Relaxed structures: Im-3m Ta(100) on P21/c La2SiO5(100)

5 cells of Ta(100) on 1 of La2SiO5(100), with [012] along [001]; the film is strained by +1.8% and −4.8% in the plane and +2.4% along its normal. The learned potential PET-MAD placed the film on the substrate, for up to three pairs of terminations. DFT then relaxed up to 6 Å on each side of the interface, with the rest of the substrate held and the rest of the film rigid, and the same atoms of each slab alone.

The interface (La24O60Si12Ta35), relaxed in r2SCAN+rVV10:
131
Lattice="7.0117 0 0 0 7.5015 0 0 0 50.4" pbc="T T F"
O 6.694 1.685 7.034
O 3.188 2.057 7.023
O 5.381 4.184 6.983
La 3.077 4.416 7.002
La 6.583 6.833 7
O 1.875 7.061 6.981
Si 2.995 0.573 7.613
Si 6.502 3.172 7.618
O 4.316 7.069 7.65
O 0.812 4.177 7.65
O 2.751 0.82 9.256
O 6.256 2.931 9.261
O 3.131 4.634 9.253
O 6.638 6.611 9.252
La 0.793 4.695 10.136
La 4.298 6.557 10.135
La 0.518 1.007 10.379
La 4.025 2.742 10.383
O 5.261 0.927 11.264
O 1.755 2.817 11.266
O 5.526 4.762 11.334
O 2.02 6.491 11.334
O 0.614 0.531 12.846
O 4.12 3.22 12.846
Si 5.333 4.335 12.897
Si 1.827 6.917 12.897
O 3.093 0.281 13.475
O 6.598 3.47 13.475
La 5.428 1.155 13.692
La 1.922 2.596 13.692
O 1.589 5.646 13.852
O 5.095 5.607 13.852
O 0.286 1.856 15.483
O 3.792 1.895 15.483
La 6.964 4.905 15.642
La 3.458 6.347 15.642
O 2.288 4.032 15.86
O 5.793 7.221 15.86
Si 0.047 0.585 16.438
Si 3.553 3.166 16.438
O 4.766 4.281 16.489
O 1.26 6.971 16.489
O 6.862 0.994 18.015
O 3.356 2.757 18.015
O 0.116 4.699 18.07
O 3.622 6.553 18.07
La 4.862 4.686 18.963
La 1.357 6.566 18.963
La 4.567 0.935 19.166
La 1.062 2.816 19.166
O 2.303 0.948 20.058
O 5.808 2.802 20.058
O 2.568 4.744 20.114
O 6.074 6.508 20.114
O 4.664 0.531 21.64
O 1.158 3.22 21.64
Si 2.371 4.335 21.691
Si 5.877 6.917 21.691
O 0.131 0.281 22.269
O 3.637 3.47 22.269
La 2.466 1.155 22.486
La 5.972 2.596 22.486
O 2.132 5.607 22.646
O 5.638 5.646 22.646
O 0.83 1.895 24.277
O 4.335 1.856 24.277
La 4.002 4.905 24.436
La 0.496 6.347 24.436
O 6.337 4.032 24.654
O 2.831 7.221 24.654
Si 4.097 0.585 25.232
Si 0.591 3.166 25.232
O 1.804 4.281 25.283
O 5.31 6.971 25.283
O 3.95 0.988 26.817
O 0.351 2.779 26.794
O 0.567 6.51 26.824
O 4.18 4.75 26.978
La 1.647 0.904 27.766
La 1.834 4.661 27.773
La 5.422 6.594 27.859
La 5.132 2.837 28.026
O 6.569 0.988 28.766
O 2.775 2.749 28.815
O 6.703 4.734 29.07
O 2.426 6.508 29.091
O 4.342 0.173 30.223
O 5.221 3.255 30.442
Si 3.008 6.817 30.594
Si 6.449 4.345 30.655
La 6.429 0.931 31.137
La 3.014 2.789 31.209
O 1.929 0.355 31.351
O 0.583 3.395 31.377
O 3.132 5.402 31.415
O 6.256 5.739 31.477
Ta 2.049 0.308 33.523
Ta 3.244 5.11 33.524
Ta 6.027 6.165 33.495
Ta 0.46 3.347 33.62
Ta 4.762 1.447 33.753
Ta 6.916 1.026 35.142
Ta 2.622 2.606 35.085
Ta 5.362 4.034 35.133
Ta 1.152 5.574 35.158
Ta 4.012 7.004 35.315
Ta 0.515 3.298 36.82
Ta 1.89 0.319 36.895
Ta 4.716 1.81 36.858
Ta 3.295 4.786 36.875
Ta 6.136 6.287 36.895
Ta 6.819 1.056 38.587
Ta 2.612 2.557 38.587
Ta 5.416 4.057 38.587
Ta 1.209 5.557 38.587
Ta 4.014 7.058 38.587
Ta 1.91 0.306 40.293
Ta 4.714 1.806 40.293
Ta 0.507 3.306 40.293
Ta 3.312 4.807 40.293
Ta 6.117 6.307 40.293
Ta 6.815 1.056 41.984
Ta 2.608 2.556 41.984
Ta 5.413 4.057 41.984
Ta 1.206 5.557 41.984
Ta 4.011 7.057 41.984
Ta 1.905 0.307 43.479
Ta 4.71 1.808 43.479
Ta 0.503 3.308 43.479
Ta 3.308 4.808 43.479
Ta 6.112 6.308 43.479

The strained slab of Im-3m Ta(100) alone (Ta35), relaxed in r2SCAN+rVV10:
35
Lattice="7.0117 0 0 0 7.5015 0 0 0 23.04" pbc="T T F"
Ta 1.902 0.329 6.605
Ta 4.707 1.829 6.605
Ta 0.5 3.33 6.605
Ta 3.305 4.83 6.605
Ta 6.109 6.33 6.605
Ta 6.812 1.08 8.103
Ta 2.605 2.58 8.103
Ta 5.41 4.08 8.103
Ta 1.203 5.58 8.102
Ta 4.008 7.081 8.103
Ta 1.906 0.33 9.767
Ta 4.711 1.83 9.767
Ta 0.504 3.33 9.767
Ta 3.308 4.831 9.767
Ta 6.113 6.331 9.767
Ta 6.815 1.08 11.517
Ta 2.608 2.58 11.517
Ta 5.412 4.081 11.517
Ta 1.205 5.581 11.517
Ta 4.01 7.081 11.517
Ta 1.906 0.329 13.223
Ta 4.71 1.829 13.223
Ta 0.503 3.33 13.223
Ta 3.308 4.83 13.223
Ta 6.113 6.33 13.223
Ta 6.811 1.08 14.915
Ta 2.604 2.58 14.915
Ta 5.409 4.08 14.915
Ta 1.202 5.58 14.915
Ta 4.007 7.081 14.915
Ta 1.901 0.331 16.41
Ta 4.706 1.831 16.41
Ta 0.499 3.331 16.41
Ta 3.304 4.832 16.41
Ta 6.108 6.332 16.41
